Relaxed crystal structures

KLuO2 (P63/mmc), relaxed in r2SCAN+rVV10:
{"group": "P6_3/mmc", "cell": {"a": 3.364, "c": 12.321}, "sites": [["K", "2d", "1/3", "2/3", 0.75], ["Lu", "2a", 0, 0, 0], ["O", "4f", "1/3", "2/3", 0.093]]}

K2LuHfO3N (Pmn21), relaxed in r2SCAN+rVV10:
{"group": "Pmn2_1", "cell": {"a": 3.295, "b": 12.422, "c": 5.748}, "sites": [["K", "2a", 0, -0.0005, 0.667], ["K", "2a", 0, 0.4992, 0.3342], ["Hf", "2a", 0, 0.246, -0.0108], ["Lu", "2a", 0, 0.7483, 0.0003], ["N", "2a", 0, 0.8355, 0.3447], ["O", "2a", 0, 0.1646, 0.3174], ["O", "2a", 0, 0.3451, 0.6784], ["O", "2a", 0, 0.6554, 0.6575]]}

K2LuHfO3N (Pnma), relaxed in r2SCAN+rVV10:
{"group": "Pnma", "cell": {"a": 11.48, "b": 3.301, "c": 12.391}, "sites": [["K", "4c", 0.9558, 0.25, 0.2507], ["K", "4c", 0.2094, 0.75, 0.2503], ["Hf", "4c", 0.1161, 0.25, 0.0031], ["Lu", "4c", 0.3727, 0.75, -0.0008], ["N", "4c", 0.0421, 0.75, 0.0875], ["O", "4c", 0.2846, 0.25, 0.09], ["O", "4c", 0.5414, 0.75, 0.0931], ["O", "4c", 0.7962, 0.25, 0.0906]]}

Rb2LuHfO3N (Pnma), relaxed in r2SCAN+rVV10:
{"group": "Pnma", "cell": {"a": 11.583, "b": 3.329, "c": 13.002}, "sites": [["Rb", "4c", 0.9561, 0.25, 0.2506], ["Rb", "4c", 0.2089, 0.75, 0.2502], ["Hf", "4c", 0.1157, 0.25, 0.0028], ["Lu", "4c", 0.3724, 0.75, -0.0006], ["N", "4c", 0.0421, 0.75, 0.0828], ["O", "4c", 0.2839, 0.25, 0.0847], ["O", "4c", 0.5417, 0.75, 0.0877], ["O", "4c", 0.7966, 0.25, 0.0854]]}

Rb2LuScO4 (C2/m), relaxed in r2SCAN+rVV10:
{"group": "C2/m", "cell": {"a": 12.994, "b": 3.319, "c": 5.747, "beta": 98.55}, "sites": [["Rb", "4i", 0.2492, 0, 0.7474], ["Lu", "2a", 0, 0, 0], ["Sc", "2d", 0, 0.5, 0.5], ["O", "4i", 0.085, 0, 0.371], ["O", "4i", 0.5868, 0, 0.8521]]}

Na2LuScO4 (C2/m), relaxed in r2SCAN+rVV10:
{"group": "C2/m", "cell": {"a": 10.957, "b": 3.231, "c": 5.603, "beta": 99.74}, "sites": [["Na", "4i", 0.2488, 0, 0.744], ["Lu", "2a", 0, 0, 0], ["Sc", "2d", 0, 0.5, 0.5], ["O", "4i", 0.1035, 0, 0.3769], ["O", "4i", 0.6065, 0, 0.8579]]}

RbK3Lu3HfO7N (Pmn21), relaxed in r2SCAN:
{"group": "Pmn2_1", "cell": {"a": 3.348, "b": 25.199, "c": 5.82}, "sites": [["Rb", "2a", 0, -0.0005, 0.667], ["K", "2a", 0, 0.2533, 0.3302], ["K", "2a", 0, 0.7464, 0.334], ["K", "2a", 0, 0.5, 0.6647], ["Hf", "2a", 0, 0.1279, -0.0127], ["Lu", "2a", 0, 0.8692, -0.0008], ["Lu", "2a", 0, 0.3768, -0.0018], ["Lu", "2a", 0, 0.6233, -0.0018], ["N", "2a", 0, 0.9117, 0.3452], ["O", "2a", 0, 0.0885, 0.3156], ["O", "2a", 0, 0.1761, 0.6773], ["O", "2a", 0, 0.8237, 0.657], ["O", "2a", 0, 0.331, 0.6651], ["O", "2a", 0, 0.6691, 0.6655], ["O", "2a", 0, 0.4225, 0.3315], ["O", "2a", 0, 0.5775, 0.3317]]}

RbK3Lu3HfO7N (Pmn21), relaxed in r2SCAN+rVV10:
{"group": "Pmn2_1", "cell": {"a": 3.333, "b": 25.046, "c": 5.795}, "sites": [["Rb", "2a", 0, -0.0004, 0.667], ["K", "2a", 0, 0.2533, 0.3306], ["K", "2a", 0, 0.7463, 0.334], ["K", "2a", 0, 0.5, 0.6644], ["Hf", "2a", 0, 0.128, -0.012], ["Lu", "2a", 0, 0.8692, -0.0004], ["Lu", "2a", 0, 0.3768, -0.002], ["Lu", "2a", 0, 0.6233, -0.002], ["N", "2a", 0, 0.9119, 0.3452], ["O", "2a", 0, 0.0882, 0.3163], ["O", "2a", 0, 0.1766, 0.6774], ["O", "2a", 0, 0.8233, 0.6573], ["O", "2a", 0, 0.3307, 0.6648], ["O", "2a", 0, 0.6694, 0.6652], ["O", "2a", 0, 0.4228, 0.3311], ["O", "2a", 0, 0.5772, 0.3313]]}

RbK3Lu3HfO7N (Pmc21), relaxed in r2SCAN+rVV10:
{"group": "Pmc2_1", "cell": {"a": 3.338, "b": 25.027, "c": 11.589}, "sites": [["Rb", "2b", 0.5, -0.0005, 0.044], ["Rb", "2a", 0, 0, 0.7911], ["Hf", "2a", 0, 0.1311, 0.1159], ["Hf", "2b", 0.5, 0.1283, 0.8847], ["Lu", "2b", 0.5, 0.1295, 0.3725], ["Lu", "2a", 0, 0.1304, 0.6278], ["N", "2b", 0.5, 0.1723, 0.0425], ["O", "2a", 0, 0.1738, 0.2846], ["O", "2b", 0.5, 0.1759, 0.5417], ["O", "2a", 0, 0.1744, 0.7969], ["N", "2a", 0, 0.0868, 0.9579], ["O", "2b", 0.5, 0.0861, 0.7159], ["O", "2a", 0, 0.0845, 0.4588], ["O", "2b", 0.5, 0.0853, 0.2039], ["K", "2a", 0, 0.2538, 0.9578], ["K", "2b", 0.5, 0.2531, 0.2075], ["K", "2a", 0, 0.2532, 0.4571], ["K", "2b", 0.5, 0.2529, 0.7111], ["O", "2b", 0.5, 0.3311, 0.0418], ["O", "2a", 0, 0.3305, 0.2917], ["O", "2b", 0.5, 0.33, 0.5417], ["O", "2a", 0, 0.3305, 0.7917], ["Lu", "2a", 0, 0.3768, 0.1252], ["Lu", "2b", 0.5, 0.3765, 0.3751], ["Lu", "2a", 0, 0.3763, 0.6251], ["Lu", "2b", 0.5, 0.3768, 0.8752], ["O", "2a", 0, 0.423, 0.9584], ["O", "2b", 0.5, 0.4229, 0.209], ["O", "2a", 0, 0.4225, 0.4587], ["O", "2b", 0.5, 0.4225, 0.7081], ["K", "2b", 0.5, 0.5002, 0.042], ["K", "2a", 0, 0.5, 0.2919]]}
